Relaxed structures from a DFT study of interstitial O in amorphous In-Zn oxide (In:Zn = 1:2)

They can include metastable forms and reference structures, such as a clean host or a free molecule. Learned potentials proposed many of the starting structures, and made any amorphous part.

A periodic cell (In24O85Zn48, charge -2), relaxed in r2SCAN:
157
Lattice="12.4829 0 0 0 12.4829 0 0 0 12.4829" pbc="T T T"
Zn 2.521 0.051 0.032
Zn 11.5 0.942 0.33
In 4.904 7.972 0.307
O 12.298 11.734 0.459
O 11.605 2.9 0.617
O 2.344 4.577 0.599
In 8.451 8.987 0.638
O 8.124 3.774 0.692
O 9.025 6.821 0.75
O 7.479 11.138 0.842
Zn 5.576 11.461 0.837
O 9.483 0.888 0.875
O 11.396 8.468 0.868
O 2.254 1.706 0.99
O 2.841 7.85 0.959
O 5.724 6.074 1.124
O 2.336 10.867 1.11
O 5.053 2.828 1.166
Zn 9.741 2.869 1.32
Zn 4.224 4.613 1.402
O 11.427 5.674 1.375
In 0.473 4.309 1.528
O 5.158 9.671 1.718
Zn 6.804 3.153 2.013
Zn 3.762 1.703 2.201
In 0.578 11.47 2.333
Zn 12.337 7.797 2.359
In 8.342 12.238 2.398
O 4.751 12.473 2.467
In 9.677 5.999 2.662
O 8.453 9 2.705
O 12.259 0.884 2.756
Zn 2.822 7.331 2.843
In 3.574 10.689 2.829
O 9.79 3.851 3.038
O 1.091 6.475 2.951
O 7.487 1.55 3.109
O 3.768 5.611 3.11
Zn 6.588 9.461 3.108
Zn 5.782 6.076 3.154
O 12.399 9.687 3.285
O 9.928 11.45 3.358
O 0.628 3.802 3.524
O 6.239 4.246 3.51
Zn 1.207 1.8 3.581
O 10.879 7.401 3.772
In 10.256 9.469 3.762
O 2.075 11.816 3.767
Zn 5.88 0.598 3.95
O 3.048 2.461 3.87
O 6.882 11.296 3.918
O 5.762 7.862 3.971
O 3.001 8.952 3.956
Zn 11.012 0.321 4.11
Zn 8.751 2.583 4.19
Zn 11.336 3.525 4.261
O 8.413 6.177 4.305
In 2.645 4.479 4.428
Zn 0.144 6.014 4.55
Zn 1.179 9.233 4.729
O 10.474 1.974 5.012
Zn 7.178 7.345 5.205
Zn 4.397 8.463 5.322
O 5.339 1.599 5.506
In 5.953 3.725 5.474
O 11.035 5.035 5.546
O 1.056 1.663 5.61
Zn 1.357 12.115 5.567
O 0.474 7.668 5.701
Zn 7.235 10.888 5.733
O 11.77 12.019 5.711
O 7.965 3.149 5.869
Zn 11.039 7.515 5.877
O 10.361 9.437 5.916
O 1.361 5.093 5.984
In 3.119 1.917 6.074
O 3.942 3.951 6.112
In 8.873 5.165 6.108
O 7.245 9.035 6.21
O 6.687 5.679 6.305
O 3.787 7.002 6.423
O 1.212 10.279 6.367
O 4.695 9.921 6.63
O 3.28 12.365 6.569
In 11.689 1.353 6.763
Zn 5.211 0.074 6.856
Zn 11.753 10.513 6.889
O 7.161 12.27 7.043
Zn 8.064 1.599 7.101
Zn 12.225 4.753 7.09
In 1.817 6.883 7.123
O 9.647 6.994 7.106
Zn 8.934 8.814 7.104
Zn 5.28 6.296 7.45
In 2.9 10.418 7.525
O 9.859 1.267 7.856
Zn 3.339 4.26 8.027
Zn 6.096 9.492 7.968
O 11.844 3.168 8.057
O 0.471 0.384 8.235
O 2.63 2.466 8.177
O 8.992 4.66 8.175
O 12.311 6.391 8.351
O 2.081 8.525 8.554
O 5.012 0.853 8.687
Zn 9.881 3.085 8.666
O 5.273 4.623 8.689
O 7.324 2.239 8.83
O 5.516 7.727 8.829
O 11.624 10.229 8.831
O 2.536 5.782 8.878
O 8.217 9.11 8.857
Zn 5.431 2.678 9.104
In 10.005 6.348 9.12
Zn 3.22 0.748 9.246
Zn 7.308 4.731 9.195
In 0.777 2.143 9.328
In 6.909 0.1 9.402
O 2.739 11.265 9.385
O 5.944 10.725 9.467
In 0.214 8.409 9.631
In 3.605 7.569 9.706
Zn 10.151 0.809 9.769
Zn 0.706 5.415 9.905
In 9.752 9.993 9.885
Zn 7.096 7.974 10.025
In 0.621 11.706 10.015
O 8.836 11.924 10.044
O 8.12 6.328 10.194
O 10.688 8.038 10.282
Zn 4.359 10.861 10.518
O 9.688 2.642 10.57
O 11.776 0.776 10.715
O 0.821 3.659 10.741
O 10.983 5.309 10.689
O 1.983 0.909 10.758
O 4.129 2.857 10.817
Zn 4.753 4.682 10.771
O 6.655 4.254 11.015
O 0.682 9.869 11.118
O 0.806 6.946 11.187
O 3.837 9.098 11.213
Zn 11.282 3.51 11.29
O 4.072 6.346 11.348
O 6.963 1.03 11.436
Zn 7.916 2.739 11.38
Zn 2.358 2.831 11.847
Zn 5.178 1.66 11.989
O 6.859 8.161 11.975
O 9.664 10.222 11.963
O 4.448 12.232 11.969
Zn 8.525 12.228 11.999
In 11.099 6.822 12.122
In 7.479 5.741 12.286
Zn 2.273 6.351 12.3
Zn 2.185 9.404 12.313
Zn 11.586 10.092 12.423

A periodic cell (In24O85Zn48, charge -2), relaxed in HSE06:
157
Lattice="12.4829 0 0 0 12.4829 0 0 0 12.4829" pbc="T T T"
Zn 11.487 0.934 0.309
In 4.902 7.97 0.288
O 12.238 11.715 0.523
O 11.615 2.9 0.623
O 2.316 4.583 0.604
In 8.44 8.974 0.635
O 8.122 3.77 0.69
O 9.003 6.816 0.765
O 11.416 8.446 0.835
O 9.475 0.885 0.888
O 2.855 7.853 0.94
O 7.479 11.151 0.859
Zn 5.571 11.456 0.855
O 2.266 1.692 0.96
O 5.713 6.072 1.107
O 2.329 10.878 1.103
O 5.046 2.82 1.18
Zn 9.748 2.877 1.321
Zn 4.207 4.601 1.4
O 11.389 5.654 1.36
In 0.456 4.336 1.54
O 5.15 9.659 1.715
Zn 6.8 3.15 2.018
Zn 3.744 1.691 2.198
In 0.595 11.482 2.344
Zn 12.308 7.829 2.371
In 8.343 12.241 2.403
O 4.727 12.457 2.476
In 9.672 6.005 2.668
O 8.462 9.028 2.688
O 12.271 0.867 2.802
Zn 2.8 7.319 2.816
In 3.564 10.667 2.811
O 1.062 6.486 2.913
O 9.777 3.859 3.042
O 7.492 1.545 3.117
O 3.747 5.601 3.107
Zn 5.76 6.078 3.134
Zn 6.587 9.463 3.103
O 12.369 9.711 3.289
O 0.618 3.824 3.525
O 6.238 4.256 3.513
O 9.847 11.471 3.479
Zn 1.178 1.833 3.619
O 10.855 7.426 3.757
In 10.242 9.489 3.777
O 2.077 11.752 3.79
Zn 5.88 0.587 3.943
O 3.033 2.463 3.871
O 2.993 8.935 3.934
O 6.862 11.291 3.919
O 5.771 7.856 3.973
Zn 11.014 0.317 4.143
Zn 8.755 2.581 4.203
Zn 11.317 3.548 4.266
O 8.435 6.182 4.325
In 2.663 4.469 4.436
Zn 0.181 6.015 4.543
Zn 1.175 9.241 4.719
O 10.487 1.987 5.029
Zn 7.179 7.346 5.208
Zn 4.377 8.441 5.308
O 5.33 1.601 5.497
In 5.964 3.728 5.466
O 11.038 5.062 5.543
O 1.073 1.66 5.629
Zn 1.36 12.114 5.582
O 0.478 7.66 5.693
Zn 7.276 10.905 5.722
O 11.779 12.029 5.747
O 7.963 3.16 5.874
Zn 11.029 7.5 5.852
O 10.363 9.425 5.919
O 1.381 5.096 5.969
In 3.131 1.915 6.063
O 3.96 3.941 6.095
In 8.872 5.173 6.119
O 7.256 9.051 6.215
O 6.69 5.678 6.307
O 3.774 6.994 6.431
O 1.215 10.271 6.37
O 4.668 9.894 6.62
O 3.284 12.383 6.626
In 11.699 1.359 6.775
Zn 5.23 0.112 6.878
Zn 11.752 10.5 6.892
O 7.175 12.282 7.036
Zn 8.077 1.614 7.124
Zn 12.23 4.766 7.078
In 1.809 6.883 7.125
O 9.654 6.986 7.118
Zn 8.935 8.797 7.114
Zn 5.279 6.294 7.449
In 2.897 10.399 7.513
O 9.877 1.291 7.865
Zn 6.083 9.488 7.948
O 11.878 3.17 8.047
Zn 3.351 4.264 8.009
O 0.479 0.4 8.245
O 2.643 2.47 8.157
O 9.008 4.662 8.176
O 12.323 6.383 8.34
O 2.068 8.51 8.561
O 5.021 0.844 8.717
Zn 9.929 3.106 8.677
O 5.28 4.614 8.683
O 7.319 2.235 8.845
O 5.511 7.727 8.83
O 11.619 10.232 8.843
O 2.547 5.786 8.864
O 8.244 9.098 8.874
Zn 3.187 0.699 9.14
Zn 5.422 2.666 9.145
In 10.001 6.356 9.128
Zn 7.321 4.719 9.195
In 0.808 2.151 9.317
In 6.918 0.099 9.408
O 5.956 10.731 9.44
O 2.736 11.231 9.367
In 0.22 8.42 9.648
In 3.603 7.572 9.696
Zn 10.151 0.812 9.771
Zn 0.713 5.424 9.895
In 9.758 9.993 9.892
Zn 7.101 7.97 10.023
In 0.623 11.711 10.002
O 8.839 11.922 10.055
O 8.126 6.324 10.203
O 10.705 8.034 10.273
Zn 4.374 10.859 10.497
O 9.71 2.646 10.571
O 11.774 0.74 10.725
O 1.993 0.893 10.714
O 0.823 3.655 10.721
Zn 4.771 4.702 10.749
O 10.983 5.317 10.686
O 4.134 2.881 10.834
O 6.667 4.263 11.016
O 0.68 9.893 11.114
O 0.811 6.949 11.175
O 3.842 9.095 11.198
Zn 11.3 3.518 11.297
O 4.067 6.356 11.331
O 6.963 1.036 11.429
Zn 7.927 2.74 11.373
Zn 2.357 2.836 11.841
Zn 5.172 1.66 11.988
O 6.853 8.167 11.978
O 9.646 10.186 11.957
O 4.468 12.219 11.96
Zn 8.506 12.232 12.007
In 11.1 6.813 12.116
In 7.482 5.729 12.293
Zn 2.278 6.355 12.29
Zn 2.195 9.415 12.301
Zn 11.573 10.085 12.419
Zn 2.551 0.053 12.48
